Relaxed structures: CaMnAsBr

In CaMnAsBr, every As atom was replaced by P, Sb or Bi. Each began in the structure of CaMnAsBr, and the atoms and the lattice relaxed within its symmetry.

CaMnPBr (Pmm2), held on the lattice of CaMnAsBr, spin-polarized, relaxed in PBEsol:
{"group": "Pmm2", "cell": {"a": 4.189, "b": 5.349, "c": 4.192}, "sites": [["Br", "1c", 0.5, 0, 0.1122], ["Ca", "1d", 0.5, 0.5, 0.0318], ["Mn", "1a", 0, 0, 0.5459], ["P", "1b", 0, 0.5, 0.5463]]}
